Relaxed structures from a DFT study of interstitial H in amorphous InGaZnO4

They can include metastable forms and reference structures, such as a clean host or a free molecule. Learned potentials proposed many of the starting structures, and made any amorphous part.

A periodic cell (Ga24HIn24O96Zn24, charge +1), relaxed in HSE06:
169
Lattice="12.855 0 0 0 12.855 0 0 0 12.855" pbc="T T T"
O 5.6 7.431 0.181
O 0.671 7.622 0.175
O 8.291 7.384 0.439
In 2.697 7.894 0.414
O 3.088 9.922 0.535
O 11.14 8.847 0.605
O 0.255 10.519 0.846
O 0.834 3.994 0.936
Zn 4.823 10.715 0.855
In 7.918 11.55 0.876
Ga 5.822 0.697 1.12
Zn 7.934 3.261 1.097
Ga 6.751 8.592 1.109
Zn 11.147 10.834 1.262
Zn 0.569 0.582 1.445
Ga 10.184 0.941 1.406
In 11.695 4.096 1.443
In 5.201 5.758 1.382
O 11.113 6.011 1.484
Zn 2.429 3.101 1.586
O 9.918 2.784 1.726
Zn 12.239 7.501 1.714
O 4.31 1.644 1.776
Zn 9.36 6.6 1.916
O 8.113 9.672 1.889
O 2.075 12.169 1.892
O 11.643 12.797 1.918
O 6.652 4.439 1.996
O 3.46 6.878 2.012
O 6.086 11.945 2.015
O 6.961 1.831 2.157
O 5.438 9.357 2.278
O 8.972 12.744 2.324
O 3.749 4.26 2.615
In 1.238 10.456 2.738
O 1.464 1.768 2.866
In 5.46 2.994 3.071
O 6.161 6.799 3.07
O 10.542 10.499 3.146
In 3.188 0.574 3.194
O 0.225 8.512 3.168
O 8.952 5.159 3.413
Ga 2.994 5.695 3.4
O 9.874 7.793 3.42
Ga 9.08 9.424 3.395
Zn 4.666 8.089 3.539
Zn 7.927 0.853 3.64
O 11.818 3.791 3.592
O 1.225 6.049 3.652
O 2.669 9.305 3.716
In 6.124 10.79 3.735
Zn 9.877 3.256 3.772
Ga 7.152 5.486 3.88
Zn 11.023 12.258 3.854
Zn 11.732 9.369 4.231
Ga 1.638 7.848 4.302
O 0 11.158 4.349
O 4.211 11.989 4.317
In 0.163 1.928 4.533
O 11.116 1.183 4.574
O 4.299 1.954 4.55
Ga 0.048 4.956 4.557
O 8.547 2.315 4.745
O 3.475 6.918 4.743
O 6.275 4.108 4.801
O 7.913 9.829 4.755
In 9.925 6.359 4.907
O 6.901 12.511 4.911
O 5.281 9.386 5.091
Zn 3.554 10.334 5.133
O 1.057 3.628 5.331
O 11.906 6.146 5.478
O 7.846 6.61 5.489
In 5.122 0.431 5.763
Zn 4.676 3.563 5.82
O 0.972 0.609 5.933
O 10.958 8.885 5.894
Zn 8.091 11.448 6.034
Ga 0.617 11.701 6.006
O 9.965 11.837 5.966
O 1.247 8.09 6.081
In 6.9 8.467 6.119
Zn 10.409 0.962 6.41
O 2.216 10.906 6.378
In 7.635 2.827 6.493
O 9.725 4.971 6.538
O 3.458 4.742 6.588
Zn 12.324 7.715 6.71
O 5.633 2.213 6.919
In 3.888 6.788 6.892
Ga 10.731 10.436 6.857
Ga 1.897 3.842 6.985
Ga 8.188 5.745 7.22
Ga 2.014 9.321 7.224
O 8.649 1.185 7.342
O 5.9 7.013 7.254
O 12.4 10.996 7.387
O 11.772 1.826 7.549
O 3.846 9.008 7.472
O 7.155 10.258 7.463
Zn 11.425 5.233 7.558
O 4.628 12.596 7.627
O 2.449 2.302 7.828
O 0.579 4.819 7.775
Zn 0.806 1.151 7.872
O 7.438 4.252 8.036
O 8.423 7.246 8.228
In 5.121 10.658 8.188
O 11.676 7.049 8.346
O 9.854 9.96 8.384
In 4.356 1.846 8.566
O 2.846 6.809 8.688
O 1.235 9.14 8.823
Ga 8.581 1.063 9.142
Ga 11.419 2.64 9.129
Zn 6.667 7.186 9.06
Ga 8.271 10.578 9.176
O 1.036 12.554 9.247
In 10.113 8.01 9.268
O 11.138 4.445 9.352
In 1.214 5.855 9.406
In 12.741 10.573 9.546
Zn 2.786 12.052 9.729
O 6.947 1.642 9.804
In 3.109 8.609 9.802
O 3.84 10.531 9.838
O 6.513 11.164 9.82
O 9.861 2.076 9.922
O 4.774 3.442 9.917
O 8.95 12.236 9.89
O 0.065 2.145 10.097
In 6.833 3.782 10.096
O 5.37 8.148 10.124
O 4.115 0.668 10.283
O 8.345 9.147 10.453
O 6.653 5.856 10.575
O 1.965 4.393 10.688
O 11.384 9.147 10.72
O 11.801 12.056 10.785
In 6.093 0.013 10.93
Ga 0.281 0.469 10.933
Ga 11.136 5.39 10.925
O 12.777 6.262 10.982
O 9.82 6.662 11.026
Zn 6.357 9.53 10.979
Ga 3.623 3.934 11.268
O 1.102 9.938 11.292
Ga 5.059 6.723 11.396
O 3.228 7.299 11.405
Ga 10.1 12.326 11.37
Zn 9.757 2.754 11.739
O 1.981 12.523 11.717
In 0.625 3.271 11.842
H 0.298 6.622 11.84
Zn 8.159 5.948 11.879
Ga 3.361 0.842 12.04
O 8.126 3.892 12.003
O 11.319 3.964 12.116
In 9.559 8.807 12.155
Ga 12.591 9.049 12.22
O 4.605 5.078 12.292
O 9.977 0.953 12.443
O 2.95 2.566 12.396
O 7.168 0.395 12.64
O 0.202 1.353 12.595
O 9.664 11.011 12.631
O 6.525 10.107 12.746
Ga 1.771 10.984 12.696
O 4.663 12.61 12.689

A periodic cell (Ga24HIn24O96Zn24, charge +1), relaxed in r2SCAN:
169
Lattice="12.855 0 0 0 12.855 0 0 0 12.855" pbc="T T T"
O 5.423 7.528 0.201
O 11.286 8.66 0.335
O 8.257 7.454 0.432
O 0.88 7.728 0.37
In 2.895 7.943 0.456
O 3.011 10.003 0.526
Zn 4.763 10.825 0.896
O 0.865 4 1.008
O 0.226 10.995 1.02
In 7.945 11.549 0.954
Ga 5.865 0.773 1.133
Zn 11.234 10.475 1.125
Zn 8.022 3.379 1.198
Ga 6.662 8.556 1.288
In 5.127 5.779 1.387
Zn 0.699 0.439 1.475
Ga 10.311 1.017 1.469
In 11.704 4.139 1.492
O 11.168 6.069 1.489
O 9.924 2.858 1.744
Zn 2.449 3.087 1.666
Zn 12.388 7.479 1.714
O 4.36 1.735 1.791
Zn 9.4 6.673 1.852
O 6.644 4.538 1.974
O 7.027 1.907 2.145
O 3.467 6.91 2.147
O 7.958 9.732 2.119
O 6.135 12.049 2.079
O 2.298 12.223 2.065
O 11.831 0.526 2.346
O 5.272 9.478 2.298
O 9.092 12.785 2.376
O 3.762 4.291 2.624
O 6.293 7.062 2.844
In 1.368 10.521 2.769
O 1.586 1.817 2.926
O 10.585 10.532 3.004
In 5.524 3.061 3.101
O 8.9 5.228 3.243
O 0.295 8.562 3.165
In 3.31 0.644 3.319
O 9.948 7.818 3.39
Ga 3.01 5.671 3.507
Ga 9.141 9.439 3.468
Zn 7.937 0.891 3.622
O 11.827 3.788 3.617
Zn 4.636 8.152 3.576
Ga 7.127 5.624 3.719
In 6.192 10.798 3.749
O 1.233 6.042 3.765
O 2.723 9.341 3.849
Zn 10.936 12.342 3.839
Zn 9.998 3.005 3.889
Zn 11.786 9.468 4.158
Ga 1.67 7.866 4.315
In 0.12 1.867 4.415
O 0.017 11.186 4.366
O 4.319 12.005 4.456
O 4.426 1.991 4.609
Ga 0.064 4.902 4.638
O 10.973 1.346 4.722
O 8.348 2.469 4.682
O 6.116 4.397 4.706
In 9.845 6.258 4.799
O 3.535 6.927 4.803
O 8.03 9.875 4.87
O 7.015 12.535 4.918
O 5.354 9.385 5.136
Zn 3.635 10.372 5.256
O 1.028 3.549 5.397
O 7.803 6.689 5.369
O 11.781 6.036 5.504
In 5.288 0.479 5.825
O 10.881 8.973 5.769
O 0.902 0.608 5.939
Zn 4.748 3.602 5.863
O 10.046 11.905 5.917
Ga 0.636 11.686 6.029
O 1.187 8.042 6.086
Zn 8.162 11.502 6.077
In 6.979 8.52 6.187
Zn 12.18 7.739 6.447
O 9.486 4.882 6.493
O 2.224 10.885 6.487
Zn 10.495 0.949 6.559
In 7.809 2.91 6.599
O 3.442 4.714 6.593
Ga 10.729 10.467 6.824
In 3.951 6.727 6.932
O 5.739 2.278 6.965
Ga 1.856 3.877 7.057
Ga 7.924 5.816 7.121
Ga 1.993 9.248 7.232
O 6.003 6.916 7.3
O 8.708 1.183 7.416
O 12.417 10.921 7.398
Zn 11.269 5.148 7.462
O 3.845 8.949 7.478
O 7.129 10.343 7.496
O 11.805 1.844 7.665
O 0.495 4.902 7.724
O 4.655 12.648 7.671
Zn 0.823 1.165 7.862
O 2.426 2.337 7.917
O 7.386 4.318 8.116
O 11.612 7.063 8.147
O 8.399 7.347 8.069
In 5.091 10.681 8.221
O 9.784 10.028 8.318
In 4.375 1.855 8.575
O 2.797 6.728 8.675
O 1.129 8.889 8.8
In 0.74 6.557 8.942
Zn 6.764 7.286 9.142
Ga 8.608 1.085 9.231
Ga 11.464 2.697 9.226
In 10.05 8.027 9.155
Ga 8.218 10.618 9.189
O 0.989 12.545 9.233
O 11.115 4.504 9.332
In 12.677 10.523 9.541
Zn 2.752 12.07 9.696
O 6.955 1.671 9.846
In 3.157 8.514 9.784
O 3.725 10.494 9.796
O 4.763 3.462 9.929
O 6.455 11.161 9.881
O 9.897 2.1 10.006
O 8.921 12.242 9.98
O 5.373 8.184 10.139
O 0.123 2.186 10.179
In 6.841 3.818 10.151
O 4.082 0.647 10.3
O 8.271 9.124 10.389
O 11.314 9.074 10.509
O 6.684 5.921 10.615
O 11.791 12.033 10.806
O 1.977 4.637 10.921
Ga 11.224 5.482 10.907
O 12.719 6.601 10.862
In 6.09 0.039 10.974
Ga 0.282 0.446 10.955
O 9.794 6.675 10.98
Zn 6.331 9.55 11.089
O 0.958 9.713 11.242
Ga 3.657 3.889 11.315
H 1.986 5.551 11.268
Ga 5.078 6.71 11.401
O 3.222 7.202 11.405
Ga 10.109 12.308 11.446
O 1.949 12.376 11.69
Zn 9.79 2.787 11.821
Ga 12.638 8.301 11.802
In 0.631 3.235 11.95
Zn 8.201 5.946 11.935
O 8.16 3.929 12.044
Ga 3.289 0.749 12.059
O 11.372 4.038 12.105
In 9.551 8.767 12.058
O 2.881 2.511 12.327
O 4.671 5.033 12.304
O 10.079 0.953 12.509
O 0.255 1.272 12.647
Ga 1.551 10.791 12.594
O 7.219 0.394 12.665
O 9.678 10.937 12.676
O 4.678 12.642 12.73
O 6.527 10.106 12.847

A periodic cell (Ga24HIn24O96Zn24, charge +1), relaxed in HSE06:
169
Lattice="12.855 0 0 0 12.855 0 0 0 12.855" pbc="T T T"
O 5.482 7.506 0.2
O 11.28 8.661 0.327
O 8.279 7.441 0.409
O 0.87 7.715 0.358
In 2.868 7.937 0.441
O 3.032 9.984 0.495
Zn 4.772 10.808 0.877
In 7.939 11.543 0.94
O 0.838 3.974 1.009
O 0.237 10.947 1.031
Ga 5.861 0.757 1.143
Zn 11.225 10.488 1.121
Zn 8.01 3.374 1.207
Ga 6.681 8.58 1.239
Ga 10.266 0.998 1.446
In 5.15 5.788 1.39
Zn 0.676 0.444 1.488
In 11.691 4.137 1.5
O 11.175 6.06 1.562
Zn 2.421 3.095 1.697
Zn 12.393 7.484 1.713
O 4.352 1.712 1.806
O 9.929 2.845 1.751
Zn 9.403 6.694 1.863
O 6.62 4.516 1.988
O 8.02 9.697 2.024
O 3.477 6.909 2.108
O 6.132 12.03 2.077
O 2.262 12.214 2.091
O 7.001 1.903 2.157
O 11.778 0.442 2.266
O 5.32 9.468 2.295
O 9.043 12.786 2.349
O 3.748 4.293 2.639
In 1.327 10.529 2.798
O 6.259 7.012 2.893
O 1.572 1.805 2.956
O 10.569 10.536 3.006
In 5.495 3.052 3.095
O 8.88 5.252 3.243
O 0.279 8.571 3.183
In 3.299 0.635 3.308
O 9.932 7.838 3.417
Ga 9.116 9.453 3.443
Ga 3.005 5.7 3.475
Zn 7.915 0.881 3.623
O 11.854 3.776 3.621
Zn 4.648 8.147 3.561
Ga 7.118 5.595 3.745
O 1.235 6.059 3.74
O 2.703 9.342 3.822
In 6.143 10.818 3.759
Zn 11.01 12.33 3.832
Zn 10.058 2.937 3.9
Zn 11.748 9.457 4.154
Ga 1.661 7.875 4.32
O 12.846 11.2 4.39
In 0.184 1.9 4.502
O 4.293 12.008 4.453
O 4.406 1.982 4.607
Ga 0.067 4.927 4.616
O 11.062 1.312 4.723
O 8.419 2.417 4.716
O 6.165 4.318 4.727
In 9.849 6.254 4.782
O 3.517 6.933 4.79
O 7.973 9.879 4.818
O 6.971 12.542 4.933
O 5.329 9.39 5.122
Zn 3.604 10.366 5.238
O 1.04 3.602 5.419
O 7.812 6.676 5.404
O 11.793 6.071 5.46
In 5.244 0.476 5.828
O 10.888 9.002 5.791
Zn 4.734 3.6 5.859
O 10.015 11.907 5.947
O 0.941 0.603 5.974
O 1.19 8.054 6.091
Zn 8.138 11.483 6.056
Ga 0.623 11.692 6.052
In 6.944 8.511 6.154
Zn 12.175 7.747 6.439
O 9.559 4.914 6.488
O 2.2 10.871 6.472
Zn 10.483 0.957 6.554
In 7.75 2.877 6.576
O 3.461 4.734 6.614
Ga 10.725 10.485 6.844
In 3.94 6.75 6.917
O 5.702 2.263 6.976
Ga 1.87 3.922 7.082
Ga 8.017 5.799 7.13
Ga 1.994 9.251 7.244
O 5.968 6.969 7.28
O 8.704 1.215 7.424
O 12.402 10.953 7.429
Zn 11.305 5.17 7.468
O 3.842 8.972 7.473
O 7.113 10.319 7.486
O 11.81 1.851 7.662
O 0.516 4.954 7.733
O 4.634 12.642 7.666
Zn 0.83 1.173 7.893
O 2.422 2.371 7.931
O 7.4 4.308 8.077
O 8.403 7.304 8.12
O 11.619 7.088 8.15
In 5.101 10.691 8.215
O 9.764 10.009 8.312
In 4.348 1.856 8.586
O 2.788 6.758 8.656
O 1.144 8.913 8.817
In 0.739 6.609 8.941
Zn 6.725 7.239 9.107
Ga 8.617 1.096 9.23
Ga 11.468 2.699 9.221
In 10.049 8.03 9.161
Ga 8.224 10.621 9.186
O 11.141 4.505 9.332
O 1.01 12.545 9.255
In 12.68 10.529 9.559
Zn 2.767 12.05 9.73
In 3.197 8.508 9.772
O 3.751 10.479 9.789
O 6.973 1.677 9.864
O 4.769 3.445 9.947
O 6.468 11.187 9.866
O 9.9 2.119 9.992
O 8.938 12.25 9.958
In 6.841 3.809 10.13
O 5.388 8.167 10.147
O 0.113 2.182 10.188
O 4.094 0.647 10.303
O 8.287 9.152 10.407
O 11.314 9.079 10.501
O 6.675 5.889 10.599
O 11.793 12.043 10.8
O 1.983 4.615 10.944
Ga 11.244 5.488 10.895
O 12.728 6.616 10.851
In 6.094 0.048 10.975
Ga 0.292 0.442 10.956
O 9.815 6.676 10.971
Zn 6.35 9.558 11.056
Ga 3.668 3.886 11.335
H 1.968 5.531 11.266
O 0.937 9.73 11.258
Ga 5.093 6.707 11.411
O 3.246 7.221 11.405
Ga 10.111 12.312 11.434
O 1.966 12.368 11.704
Zn 9.795 2.803 11.806
Ga 12.63 8.313 11.799
Zn 8.213 5.943 11.902
In 0.627 3.227 11.953
O 8.158 3.927 12.042
Ga 3.293 0.752 12.062
O 11.382 4.055 12.108
In 9.555 8.773 12.059
O 2.897 2.508 12.336
O 4.664 5.046 12.316
O 10.064 0.962 12.485
O 0.293 1.268 12.638
Ga 1.562 10.787 12.61
O 7.206 0.381 12.669
O 9.68 10.949 12.663
O 4.682 12.653 12.729
O 6.515 10.117 12.822

A periodic cell (Ga24HIn24O96Zn24, charge -1), relaxed in r2SCAN:
169
Lattice="12.855 0 0 0 12.855 0 0 0 12.855" pbc="T T T"
O 5.446 7.51 0.247
O 11.272 8.67 0.309
O 8.265 7.441 0.43
O 0.862 7.783 0.362
In 2.875 7.935 0.507
O 2.965 10.026 0.613
Zn 4.749 10.831 0.9
In 7.93 11.56 0.923
O 0.821 4.038 0.961
O 0.212 11.032 1.02
Ga 5.85 0.813 1.141
Zn 11.235 10.458 1.108
Zn 7.915 3.413 1.157
Ga 6.661 8.541 1.314
In 11.658 4.146 1.406
O 11.13 6.083 1.397
Zn 0.709 0.45 1.464
Ga 10.299 1.054 1.478
In 4.96 5.798 1.472
O 9.845 2.878 1.678
Zn 2.396 3.216 1.714
Zn 12.366 7.471 1.673
O 4.355 1.775 1.766
Zn 9.389 6.675 1.863
O 6.581 4.601 1.993
O 8.027 9.715 2.023
O 6.173 12.093 2.078
O 2.27 12.241 2.112
O 7.004 1.955 2.156
O 3.424 7.024 2.251
O 5.311 9.53 2.313
O 11.835 0.596 2.389
O 9.1 12.794 2.386
O 3.732 4.348 2.708
In 1.399 10.468 2.734
O 1.556 1.865 2.9
O 6.351 7.143 2.859
O 10.625 10.509 3.004
O 0.336 8.471 3.138
In 5.488 3.1 3.17
In 3.299 0.691 3.304
O 8.911 5.236 3.295
O 9.956 7.823 3.387
Ga 9.151 9.449 3.417
O 11.694 3.839 3.504
Zn 4.613 8.147 3.543
Zn 7.924 0.942 3.617
Ga 7.125 5.673 3.707
Zn 9.839 3.174 3.821
O 2.763 9.316 3.823
In 6.165 10.866 3.76
Zn 10.781 12.329 3.818
O 1.353 5.904 3.905
Ga 3.105 5.288 4.175
Ga 1.784 7.757 4.22
Zn 11.839 9.388 4.167
In 12.793 1.757 4.252
O 0.055 11.098 4.325
O 4.34 12.023 4.441
O 4.433 1.947 4.559
Ga 12.829 4.867 4.558
O 10.774 1.353 4.672
O 8.217 2.574 4.656
O 6.013 4.555 4.69
O 8.053 9.931 4.813
In 9.866 6.317 4.856
O 3.666 6.928 4.94
O 7.032 12.586 4.925
O 5.367 9.433 5.13
Zn 3.635 10.396 5.205
O 0.6 3.38 5.397
O 7.852 6.728 5.415
O 11.799 6.037 5.511
In 5.289 0.555 5.81
O 3.136 4.375 5.775
O 10.979 8.873 5.809
O 0.764 0.584 5.865
O 10.067 11.853 5.886
O 1.262 8.117 5.978
Ga 0.645 11.646 5.973
In 7.011 8.601 6.127
Zn 8.17 11.555 6.084
Zn 4.993 4.013 6.257
Zn 10.511 0.903 6.535
O 9.509 4.857 6.511
O 2.265 10.928 6.456
In 7.9 2.937 6.639
Zn 12.371 7.674 6.554
Ga 1.772 3.658 6.797
Ga 10.754 10.406 6.796
O 5.767 2.353 6.972
In 4.152 6.786 7.054
Ga 7.992 5.868 7.191
Ga 2.067 9.252 7.169
O 8.705 1.147 7.404
O 6.207 7.157 7.41
O 12.406 10.968 7.367
H 4.808 5.065 7.546
Zn 11.398 5.151 7.464
O 3.917 8.997 7.507
O 7.195 10.397 7.484
O 11.767 1.749 7.703
O 0.611 4.767 7.682
O 4.726 12.687 7.667
Zn 0.795 1.098 7.816
O 2.45 2.254 7.787
O 7.428 4.34 8.141
O 11.82 6.971 8.211
O 8.6 7.252 8.219
In 5.133 10.71 8.216
O 9.832 9.98 8.314
In 4.383 1.869 8.571
O 2.814 6.798 8.654
O 1.259 9.127 8.771
In 10.274 7.975 9.13
Ga 8.587 1.069 9.226
Ga 11.441 2.657 9.233
Ga 8.269 10.596 9.181
O 1.026 12.549 9.237
O 11.221 4.483 9.336
In 1.065 5.917 9.323
Zn 6.974 7.438 9.286
In 12.737 10.56 9.501
Zn 2.776 12.065 9.73
O 6.939 1.673 9.836
In 3.105 8.601 9.797
O 4.744 3.473 9.943
O 3.833 10.55 9.863
O 6.508 11.21 9.864
O 9.833 2.144 9.991
O 8.983 12.234 9.952
In 6.803 3.848 10.15
O 5.399 8.207 10.148
O 0.081 2.134 10.175
O 4.07 0.685 10.31
O 8.228 9.123 10.395
O 11.352 9.109 10.513
O 6.679 5.941 10.647
O 1.88 4.486 10.68
O 11.822 12.019 10.813
Ga 11.2 5.466 10.925
O 12.681 6.58 10.902
In 6.061 0.056 10.977
Ga 0.296 0.443 10.973
O 9.793 6.667 10.998
Zn 6.264 9.622 11.083
O 0.985 9.731 11.243
Ga 3.543 3.996 11.253
Ga 5.066 6.763 11.423
O 3.242 7.34 11.421
Ga 10.138 12.29 11.44
O 1.965 12.403 11.714
Zn 9.744 2.764 11.832
Ga 12.656 8.306 11.77
In 0.667 3.25 11.899
O 8.12 3.921 12.041
Zn 8.177 5.947 11.955
In 9.537 8.743 12.034
Ga 3.288 0.819 12.083
O 11.332 3.994 12.08
O 2.875 2.572 12.343
O 4.563 5.097 12.308
O 10.093 0.933 12.512
Ga 1.546 10.806 12.6
O 7.207 0.433 12.661
O 0.251 1.29 12.654
O 9.671 10.936 12.659
O 4.662 12.661 12.737
O 6.487 10.145 12.843

A periodic cell (Ga24HIn24O96Zn24, charge -1), relaxed in HSE06:
169
Lattice="12.855 0 0 0 12.855 0 0 0 12.855" pbc="T T T"
O 5.516 7.468 0.244
O 0.852 7.748 0.345
O 11.277 8.665 0.296
O 8.292 7.426 0.407
In 2.846 7.922 0.508
O 2.969 10.003 0.601
Zn 4.761 10.795 0.868
In 7.928 11.546 0.922
O 0.796 4.023 0.958
O 0.213 11.009 1.04
Ga 5.855 0.791 1.146
Zn 7.899 3.407 1.148
Zn 11.23 10.449 1.11
Ga 6.681 8.536 1.304
In 11.64 4.148 1.403
Zn 0.679 0.445 1.478
Ga 10.275 1.062 1.483
In 4.989 5.793 1.463
O 11.136 6.077 1.468
O 9.837 2.886 1.678
Zn 12.373 7.473 1.673
O 4.359 1.75 1.752
Zn 2.342 3.254 1.781
Zn 9.385 6.683 1.869
O 6.575 4.588 2.006
O 8.054 9.697 1.981
O 6.195 12.084 2.089
O 2.244 12.23 2.11
O 6.985 1.956 2.157
O 3.468 7.013 2.21
O 5.338 9.522 2.302
O 11.811 0.608 2.387
O 9.085 12.802 2.388
O 3.729 4.349 2.71
In 1.381 10.473 2.759
O 1.546 1.855 2.925
O 6.379 7.129 2.889
O 10.606 10.518 3.002
O 0.328 8.481 3.149
In 5.462 3.09 3.159
In 3.295 0.676 3.264
O 8.915 5.232 3.328
O 9.913 7.84 3.389
Ga 9.131 9.468 3.41
O 11.715 3.828 3.492
Zn 4.617 8.141 3.52
Zn 7.886 0.931 3.615
Ga 7.131 5.648 3.728
Zn 9.843 3.179 3.85
O 2.747 9.302 3.805
In 6.127 10.871 3.765
Zn 10.78 12.345 3.813
O 1.382 5.913 3.877
Ga 3.119 5.298 4.176
Ga 1.761 7.765 4.247
Zn 11.82 9.405 4.154
In 12.788 1.788 4.274
O 0.036 11.117 4.322
O 4.303 12.002 4.421
O 4.423 1.907 4.521
Ga 12.838 4.894 4.52
O 10.783 1.371 4.68
O 8.221 2.548 4.69
O 6.008 4.523 4.682
In 9.905 6.343 4.836
O 8.02 9.94 4.794
O 3.65 6.938 4.937
O 6.98 12.598 4.947
O 5.362 9.425 5.106
Zn 3.617 10.366 5.204
O 0.577 3.421 5.412
O 11.864 6.143 5.392
O 7.892 6.679 5.498
In 5.206 0.526 5.8
O 3.139 4.358 5.755
O 10.968 8.909 5.795
O 0.723 0.598 5.877
O 10.047 11.859 5.889
O 1.269 8.145 6.004
Ga 0.61 11.665 5.971
In 7.012 8.59 6.093
Zn 8.144 11.564 6.083
Zn 4.995 4.086 6.281
O 2.231 10.953 6.419
Zn 10.501 0.912 6.538
O 9.725 4.907 6.496
Zn 12.357 7.709 6.543
In 7.755 2.783 6.639
Ga 1.773 3.68 6.788
Ga 10.743 10.42 6.798
O 5.673 2.346 6.972
In 4.122 6.88 7.034
Ga 8.229 5.766 7.198
Ga 2.034 9.313 7.191
O 8.683 1.097 7.428
O 6.107 7.318 7.397
O 12.394 10.971 7.379
H 4.812 5.159 7.544
Zn 11.489 5.181 7.471
O 3.88 9.074 7.487
O 7.188 10.409 7.483
O 11.751 1.742 7.725
O 0.666 4.83 7.689
O 4.696 12.679 7.663
Zn 0.777 1.095 7.831
O 2.421 2.272 7.79
O 7.499 4.278 8.077
O 11.764 7.018 8.183
In 5.15 10.716 8.22
O 8.568 7.166 8.288
O 9.805 9.962 8.291
In 4.324 1.854 8.576
O 2.834 6.837 8.667
O 1.285 9.181 8.809
In 10.236 7.983 9.134
Ga 11.445 2.66 9.245
Zn 6.871 7.344 9.206
Ga 8.274 10.603 9.179
Ga 8.607 1.059 9.25
O 11.271 4.482 9.339
O 1.033 12.545 9.255
In 1.143 5.9 9.365
In 12.725 10.561 9.522
In 3.131 8.617 9.807
Zn 2.778 12.042 9.758
O 6.962 1.667 9.851
O 4.754 3.449 9.934
O 3.863 10.545 9.865
O 6.522 11.22 9.865
O 9.832 2.166 9.989
O 9.003 12.231 9.96
In 6.812 3.82 10.124
O 0.078 2.13 10.192
O 5.408 8.188 10.176
O 4.083 0.673 10.315
O 8.27 9.153 10.41
O 11.35 9.105 10.499
O 6.661 5.888 10.617
O 1.905 4.467 10.702
O 11.822 12.026 10.817
Ga 11.233 5.472 10.907
O 12.708 6.589 10.868
In 6.066 0.051 10.98
Ga 0.304 0.437 10.975
O 9.823 6.663 10.998
Zn 6.326 9.601 11.066
Ga 3.57 3.966 11.263
O 0.959 9.746 11.27
Ga 5.07 6.754 11.434
O 3.257 7.361 11.434
Ga 10.144 12.289 11.457
O 1.975 12.39 11.726
Zn 9.756 2.777 11.833
Ga 12.655 8.306 11.759
In 0.682 3.231 11.908
Zn 8.184 5.946 11.906
O 8.115 3.914 12.029
In 9.549 8.739 12.037
Ga 3.297 0.802 12.09
O 11.345 4.012 12.083
O 2.884 2.55 12.322
O 4.558 5.096 12.308
O 10.093 0.938 12.516
Ga 1.546 10.803 12.624
O 7.201 0.409 12.664
O 0.275 1.279 12.651
O 9.676 10.942 12.67
O 4.672 12.648 12.734
O 6.493 10.137 12.834
